Relaxed structures: Pnma BaSi2O5(100) on Pmn21 Cu2CdSiSe4(010)

3 cells of BaSi2O5(100) on 2 of Cu2CdSiSe4(010), with [010] along [100]; the film is strained by +4.3% and −4.6% in the plane and +0.7% along its normal. The learned potential PET-MAD placed the film on the substrate, for up to three pairs of terminations. DFT then relaxed up to 6 Å on each side of the interface, with the rest of the substrate held and the rest of the film rigid, and the same atoms of each slab alone.

The interface (18 Ba, 16 Cd, 32 Cu, 90 O, 64 Se and 52 Si atoms), relaxed in r2SCAN+rVV10:
272
Lattice="0 7.9889 0 -13.1128 0 0 0 0 60.48" pbc="T T F"
Se -7.396 2.194 6.969
Se -0.84 2.194 6.969
Se -7.393 5.81 6.974
Se -0.837 5.81 6.974
Cu -9.556 2.037 7.807
Cu -3 2.037 7.807
Se -10.867 3.993 7.798
Se -4.311 3.993 7.798
Cu -9.558 5.947 7.813
Cu -3.002 5.947 7.813
Si -6.614 4 8.124
Si -0.057 4 8.124
Cd -6.699 0.011 8.31
Cd -0.143 0.011 8.31
Se -10.552 -0.001 8.408
Se -3.996 -0.001 8.408
Cd -9.869 3.994 10.304
Cd -3.313 3.994 10.304
Se -7.203 3.996 10.36
Se -0.646 3.996 10.36
Si -9.88 0.001 10.591
Si -3.323 0.001 10.591
Se -7.596 0 10.792
Se -1.04 0 10.792
Cu -6.556 2.005 11.543
Cu 0 2.005 11.543
Cu -6.556 5.984 11.543
Cu 0 5.984 11.543
Se -10.726 1.82 11.672
Se -4.169 1.82 11.672
Se -10.726 6.169 11.672
Se -4.169 6.169 11.672
Se -7.448 2.175 13.796
Se -0.891 2.175 13.796
Se -7.448 5.814 13.796
Se -0.891 5.814 13.796
Cu -9.835 1.989 13.925
Cu -3.278 1.989 13.925
Cu -9.835 6 13.925
Cu -3.278 6 13.925
Se -10.873 3.994 14.717
Se -4.316 3.994 14.717
Si -6.609 3.994 14.917
Si -0.053 3.994 14.917
Se -10.487 0 15.11
Cd -6.58 0 15.088
Se -3.93 0 15.11
Cd -0.023 0 15.088
Se -7.209 3.994 17.132
Se -0.652 3.994 17.132
Cd -9.858 3.994 17.154
Cd -3.301 3.994 17.154
Si -9.887 0 17.325
Si -3.331 0 17.325
Se -7.594 0 17.526
Se -1.038 0 17.526
Cu -6.556 2.005 18.318
Cu 0 2.005 18.318
Cu -6.556 5.984 18.318
Cu 0 5.984 18.318
Se -10.726 1.82 18.447
Se -4.169 1.82 18.447
Se -10.726 6.169 18.447
Se -4.169 6.169 18.447
Se -7.448 2.175 20.57
Se -0.891 2.175 20.57
Se -7.448 5.814 20.57
Se -0.891 5.814 20.57
Cu -9.835 1.989 20.7
Cu -3.278 1.989 20.7
Cu -9.835 6 20.7
Cu -3.278 6 20.7
Se -10.873 3.994 21.492
Se -4.316 3.994 21.492
Si -6.609 3.994 21.692
Si -0.053 3.994 21.692
Se -10.487 0 21.885
Cd -6.58 0 21.863
Se -3.93 0 21.885
Cd -0.023 0 21.863
Cd -9.858 3.994 23.929
Se -7.209 3.994 23.907
Cd -3.301 3.994 23.929
Se -0.652 3.994 23.907
Si -9.887 0 24.1
Si -3.331 0 24.1
Se -7.594 0 24.3
Se -1.038 0 24.3
Cu -6.556 2.005 25.092
Cu 0 2.005 25.092
Cu -6.556 5.984 25.092
Cu 0 5.984 25.092
Se -10.726 1.82 25.221
Se -4.169 1.82 25.221
Se -10.726 6.169 25.221
Se -4.169 6.169 25.221
Se -7.448 2.175 27.345
Se -0.891 2.175 27.345
Se -7.448 5.814 27.345
Se -0.891 5.814 27.345
Cu -9.835 1.984 27.474
Cu -3.275 1.997 27.467
Cu -9.835 6.01 27.475
Cu -3.276 5.996 27.467
Se -10.873 3.996 28.246
Se -4.313 3.996 28.261
Si -6.602 3.993 28.448
Si -0.051 3.993 28.451
Se -10.498 0.003 28.637
Se -3.927 0.002 28.608
Cd -6.585 0 28.679
Cd -0.051 0 28.711
Se -7.277 3.984 30.647
Cd -9.963 3.961 30.718
Cd -3.392 3.968 30.743
Se -0.711 3.984 30.652
Si -3.376 7.982 30.835
Si -9.955 7.985 30.869
Se -7.626 0.001 31.172
Se -1.063 7.979 31.211
Cu -12.884 1.934 31.31
Cu -6.315 1.936 31.275
Cu -12.885 6.037 31.297
Cu -6.337 6.047 31.251
Se -4.128 1.783 32.038
Se -10.675 6.154 32.02
Se -4.143 6.176 32.004
Se -10.684 1.8 32.057
Ba -11.717 7.868 34.9
Ba -7.315 7.86 34.875
Ba -2.957 7.866 34.886
O -9.3 1.53 35.211
O -4.977 1.542 35.207
O -0.607 1.546 35.173
O -9.3 6.201 35.207
O -4.975 6.19 35.205
O -0.606 6.195 35.171
O -10.325 3.867 36.192
O -5.995 3.867 36.232
O -1.618 3.87 36.195
Si -1.148 2.325 36.442
Si -1.147 5.415 36.44
Si -9.866 2.32 36.458
Si -5.524 2.319 36.472
Si -9.867 5.415 36.455
Si -5.522 5.414 36.47
O -11.163 1.435 36.971
O -6.8 1.412 36.995
O -2.428 1.428 36.975
O -11.162 6.302 36.969
O -6.799 6.321 36.994
O -2.428 6.312 36.973
O -8.985 2.364 37.846
O -4.616 2.361 37.842
O -0.242 2.365 37.814
O -8.986 5.371 37.844
O -4.614 5.373 37.84
O -0.242 5.373 37.812
Si -7.728 1.444 38.339
Si -3.35 1.448 38.326
Si -12.096 1.451 38.314
Si -12.095 6.285 38.312
Si -7.728 6.288 38.338
Si -3.349 6.287 38.325
O -12.558 7.863 38.527
O -8.195 7.861 38.575
O -3.811 7.862 38.553
O -11.518 2.071 39.647
O -11.517 5.665 39.645
O -2.758 5.664 39.65
O -7.138 2.072 39.663
O -2.759 2.071 39.651
O -7.139 5.66 39.662
Ba -9.486 3.868 40.193
Ba -5.115 3.868 40.193
Ba -0.744 3.868 40.193
Ba -11.422 7.863 41.408
Ba -7.051 7.863 41.408
Ba -2.681 7.863 41.408
O -9.394 1.636 41.953
O -5.023 1.636 41.953
O -0.652 1.636 41.953
O -9.396 6.095 41.951
O -5.025 6.095 41.951
O -0.654 6.095 41.951
O -12.77 3.867 43.006
O -8.399 3.867 43.006
O -4.028 3.867 43.006
Si -8.836 2.296 43.277
Si -4.465 2.296 43.277
Si -0.094 2.296 43.277
Si -8.837 5.438 43.276
Si -4.466 5.438 43.276
Si -0.095 5.438 43.276
O -11.929 1.398 43.767
O -7.558 1.398 43.767
O -3.187 1.398 43.767
O -11.932 6.338 43.767
O -7.561 6.338 43.767
O -3.19 6.338 43.767
O -9.744 2.342 44.636
O -5.373 2.342 44.636
O -1.002 2.342 44.636
O -9.746 5.393 44.634
O -5.375 5.393 44.634
O -1.004 5.393 44.634
Si -11.022 1.445 45.127
Si -6.651 1.445 45.127
Si -2.28 1.445 45.127
Si -11.024 6.29 45.127
Si -6.653 6.29 45.127
Si -2.282 6.29 45.127
O -10.588 7.862 45.399
O -6.217 7.862 45.399
O -1.846 7.862 45.399
O -11.58 2.104 46.451
O -7.209 2.104 46.451
O -2.838 2.104 46.451
O -11.578 5.63 46.45
O -7.207 5.63 46.45
O -2.836 5.63 46.45
Ba -9.239 3.868 46.997
Ba -4.868 3.868 46.997
Ba -0.497 3.868 46.997
Ba -11.672 7.862 48.21
Ba -7.302 7.862 48.21
Ba -2.931 7.862 48.21
O -9.328 1.64 48.758
O -4.957 1.64 48.758
O -0.587 1.64 48.758
O -9.329 6.097 48.759
O -4.958 6.097 48.759
O -0.587 6.097 48.759
O -10.336 3.866 49.824
O -5.965 3.866 49.824
O -1.595 3.866 49.824
Si -9.909 2.284 50.075
Si -5.538 2.284 50.075
Si -1.167 2.284 50.075
Si -9.911 5.45 50.075
Si -5.539 5.45 50.075
Si -1.169 5.45 50.075
O -11.184 1.392 50.57
O -6.813 1.392 50.57
O -2.442 1.392 50.57
O -11.187 6.339 50.57
O -6.816 6.339 50.57
O -2.446 6.339 50.57
O -8.998 2.307 51.433
O -4.627 2.307 51.433
O -0.256 2.307 51.433
O -9.001 5.43 51.434
O -4.63 5.43 51.434
O -0.259 5.43 51.434
Si -12.071 1.427 51.956
Si -7.7 1.427 51.956
Si -3.329 1.427 51.956
Si -12.073 6.308 51.956
Si -7.702 6.308 51.956
Si -3.331 6.308 51.956
O -12.512 7.863 52.201
O -8.141 7.863 52.201
O -3.77 7.863 52.201
O -11.531 2.223 53.21
O -7.16 2.223 53.21
O -2.789 2.223 53.21
O -11.532 5.516 53.212
O -7.162 5.516 53.212
O -2.791 5.516 53.212
Ba -9.518 3.87 53.527
Ba -5.148 3.87 53.527
Ba -0.777 3.87 53.527

The strained slab of Pnma BaSi2O5(100) alone (18 Ba, 90 O and 36 Si atoms), relaxed in r2SCAN+rVV10:
144
Lattice="0 7.9889 0 -13.1128 0 0 0 0 32" pbc="T T F"
Ba -11.702 7.857 6.687
Ba -7.331 7.857 6.687
Ba -2.96 7.857 6.687
O -9.343 1.514 6.995
O -4.972 1.514 6.995
O -0.601 1.514 6.995
O -9.343 6.211 6.995
O -4.972 6.211 6.995
O -0.601 6.211 6.995
O -10.339 3.862 7.994
O -5.968 3.862 7.994
O -1.597 3.862 7.994
Si -9.887 2.312 8.25
Si -5.516 2.312 8.25
Si -1.145 2.312 8.25
Si -9.887 5.413 8.25
Si -5.517 5.413 8.25
Si -1.146 5.413 8.25
O -11.179 1.423 8.771
O -6.809 1.423 8.771
O -2.438 1.423 8.771
O -11.18 6.301 8.77
O -6.809 6.301 8.77
O -2.438 6.301 8.77
O -8.996 2.352 9.631
O -4.625 2.352 9.631
O -0.254 2.352 9.631
O -8.997 5.373 9.631
O -4.626 5.373 9.631
O -0.255 5.373 9.631
Si -12.101 1.444 10.122
Si -7.731 1.444 10.122
Si -3.36 1.444 10.122
Si -12.102 6.28 10.122
Si -7.731 6.28 10.122
Si -3.36 6.28 10.122
O -12.558 7.856 10.35
O -8.187 7.856 10.35
O -3.816 7.856 10.35
O -11.515 2.07 11.448
O -7.144 2.07 11.448
O -2.773 2.07 11.448
O -11.515 5.654 11.447
O -7.144 5.654 11.447
O -2.773 5.654 11.447
Ba -9.493 3.861 11.991
Ba -5.122 3.861 11.991
Ba -0.752 3.861 11.991
Ba -11.43 7.856 13.206
Ba -7.059 7.856 13.206
Ba -2.688 7.856 13.206
O -9.403 6.089 13.749
O -5.032 6.089 13.749
O -0.661 6.089 13.749
O -9.401 1.63 13.752
O -5.03 1.63 13.752
O -0.659 1.63 13.752
O -12.777 3.861 14.804
O -8.406 3.861 14.804
O -4.035 3.861 14.804
Si -8.843 2.29 15.075
Si -4.472 2.29 15.075
Si -0.101 2.29 15.075
Si -8.845 5.432 15.074
Si -4.474 5.432 15.074
Si -0.103 5.432 15.074
O -11.936 1.392 15.565
O -7.565 1.392 15.565
O -3.194 1.392 15.565
O -11.939 6.332 15.565
O -7.568 6.332 15.565
O -3.197 6.332 15.565
O -9.751 2.336 16.435
O -5.38 2.336 16.435
O -1.009 2.336 16.435
O -9.753 5.387 16.433
O -5.383 5.387 16.433
O -1.012 5.387 16.433
Si -11.029 1.439 16.925
Si -6.658 1.439 16.925
Si -2.288 1.439 16.925
Si -11.031 6.284 16.925
Si -6.66 6.284 16.925
Si -2.289 6.284 16.925
O -10.595 7.856 17.197
O -6.225 7.856 17.197
O -1.854 7.856 17.197
O -11.588 2.097 18.249
O -7.217 2.097 18.249
O -2.846 2.097 18.249
O -11.585 5.623 18.249
O -7.215 5.623 18.249
O -2.844 5.623 18.249
Ba -9.246 3.862 18.795
Ba -4.875 3.862 18.795
Ba -0.504 3.862 18.795
Ba -11.68 7.856 20.008
Ba -7.309 7.856 20.008
Ba -2.938 7.856 20.008
O -9.336 1.633 20.556
O -4.965 1.633 20.556
O -0.594 1.633 20.556
O -9.336 6.09 20.557
O -4.965 6.09 20.557
O -0.594 6.09 20.557
O -10.344 3.86 21.622
O -5.973 3.86 21.622
O -1.602 3.86 21.622
Si -9.916 2.278 21.873
Si -5.545 2.278 21.873
Si -1.174 2.278 21.873
Si -9.918 5.444 21.873
Si -5.547 5.444 21.873
Si -1.176 5.444 21.873
O -11.191 1.386 22.368
O -6.82 1.386 22.368
O -2.45 1.386 22.368
O -11.195 6.333 22.368
O -6.824 6.333 22.368
O -2.453 6.333 22.368
O -9.005 2.301 23.232
O -4.634 2.301 23.232
O -0.263 2.301 23.232
O -9.008 5.423 23.233
O -4.638 5.423 23.233
O -0.267 5.423 23.233
Si -12.078 1.421 23.754
Si -7.707 1.421 23.754
Si -3.336 1.421 23.754
Si -12.08 6.302 23.754
Si -7.709 6.302 23.754
Si -3.338 6.302 23.754
O -12.519 7.856 24
O -8.148 7.856 24
O -3.777 7.856 24
O -11.538 2.217 25.009
O -7.168 2.217 25.009
O -2.797 2.217 25.009
O -11.54 5.509 25.01
O -7.169 5.509 25.01
O -2.798 5.509 25.01
Ba -9.526 3.864 25.325
Ba -5.155 3.864 25.325
Ba -0.784 3.864 25.325
